Relaxed crystal structures

Sm(IO3)3 (P21/c), relaxed in r2SCAN:
{"group": "P2_1/c", "cell": {"a": 7.205, "b": 8.596, "c": 13.499, "beta": 99.6}, "sites": [["Sm", "4e", 0.1736, 0.2433, 0.1444], ["I", "4e", 0.1692, 0.7061, 0.112], ["I", "4e", 0.2681, 0.0223, 0.8904], ["I", "4e", 0.3282, 0.544, 0.8578], ["O", "4e", 0.0224, 0.5232, 0.3873], ["O", "4e", 0.0283, 0.1691, 0.4864], ["O", "4e", 0.1478, 0.6919, 0.825], ["O", "4e", 0.1586, 0.5274, 0.1824], ["O", "4e", 0.233, 0.2086, 0.8256], ["O", "4e", 0.3207, 0.0792, 0.0205], ["O", "4e", 0.338, 0.0285, 0.2327], ["O", "4e", 0.3627, 0.6641, 0.0466], ["O", "4e", 0.4745, 0.1727, 0.6354]]}

NaSmO2 (I41/amd), relaxed in r2SCAN:
{"group": "I4_1/amd", "origin": 2, "cell": {"a": 4.688, "c": 10.673}, "sites": [["Na", "4a", 0, 0.75, 0.125], ["Sm", "4b", 0, 0.25, 0.375], ["O", "8e", 0, 0.25, 0.1539]]}

LiSmW2O8 (P-1), relaxed in r2SCAN:
{"group": "P-1", "cell": {"a": 7.036, "b": 7.32, "c": 7.413, "alpha": 114.55, "beta": 115.21, "gamma": 91.23}, "sites": [["Li", "2i", 0.2466, 0.3274, 0.4984], ["Sm", "2i", 0.3207, 0.7129, 0.0418], ["W", "2i", 0.1459, 0.1021, 0.7909], ["W", "2i", 0.2416, 0.7045, 0.4717], ["O", "2i", 0.0153, 0.1723, 0.4877], ["O", "2i", 0.05, 0.4633, 0.249], ["O", "2i", 0.1144, 0.828, 0.2367], ["O", "2i", 0.2125, 0.0104, 0.9887], ["O", "2i", 0.3207, 0.6367, 0.6943], ["O", "2i", 0.3211, 0.3588, 0.9367], ["O", "2i", 0.3639, 0.01, 0.6974], ["O", "2i", 0.4574, 0.6928, 0.4018]]}

LiSmW2O8 (I-4), relaxed in r2SCAN:
{"group": "I-4", "cell": {"a": 5.214, "c": 11.176}, "sites": [["W", "2a", 0, 0, 0], ["W", "2c", 0, 0.5, 0.25], ["Li", "2b", 0, 0, 0.5], ["Sm", "2d", 0, 0.5, 0.75], ["O", "8g", 0.2398, 0.155, 0.0886], ["O", "8g", 0.7563, 0.343, 0.1641]]}

Sm2GeB2O8 (Pbcn), relaxed in r2SCAN:
{"group": "Pbcn", "cell": {"a": 13.606, "b": 4.442, "c": 9.38}, "sites": [["Sm", "8d", 0.1404, 0.0422, 0.0259], ["Ge", "4c", 0, 0.5745, 0.25], ["B", "8d", 0.2002, 0.4682, 0.2964], ["O", "8d", 0.0045, 0.205, 0.9012], ["O", "8d", 0.1065, 0.3447, 0.2332], ["O", "8d", 0.1922, 0.4618, 0.4489], ["O", "8d", 0.2171, 0.2211, 0.7406]]}

Sm2GeB2O8 (C2/c), relaxed in r2SCAN:
{"group": "C2/c", "cell": {"a": 17.484, "b": 3.552, "c": 10.791, "beta": 112.21}, "sites": [["Sm", "8f", 0.1477, 0.0261, 0.0069], ["Ge", "4e", 0, 0.5835, 0.25], ["B", "8f", 0.1593, 0.3958, 0.7701], ["O", "8f", 0.0447, 0.4113, 0.4101], ["O", "8f", 0.0901, 0.1485, 0.7526], ["O", "8f", 0.1755, 0.4838, 0.6618], ["O", "8f", 0.203, 0.4975, 0.3996]]}

SrSmAl3O7 (Cmm2), relaxed in r2SCAN:
{"group": "Cmm2", "cell": {"a": 11.025, "b": 11.103, "c": 5.157}, "sites": [["Sr", "4e", 0, 0.1609, 0], ["Sm", "4d", 0.3391, 0, 0.0228], ["Al", "4c", 0.25, 0.25, 0.5048], ["Al", "4d", 0.1469, 0, 0.4701], ["Al", "4e", 0, 0.359, 0.5492], ["O", "2a", 0, 0, 0.3519], ["O", "2b", 0, 0.5, 0.7046], ["O", "4d", 0.1562, 0, 0.8038], ["O", "4e", 0, 0.3712, 0.2129], ["O", "8f", 0.1261, 0.2916, 0.6971], ["O", "8f", 0.2176, 0.1229, 0.3095]]}
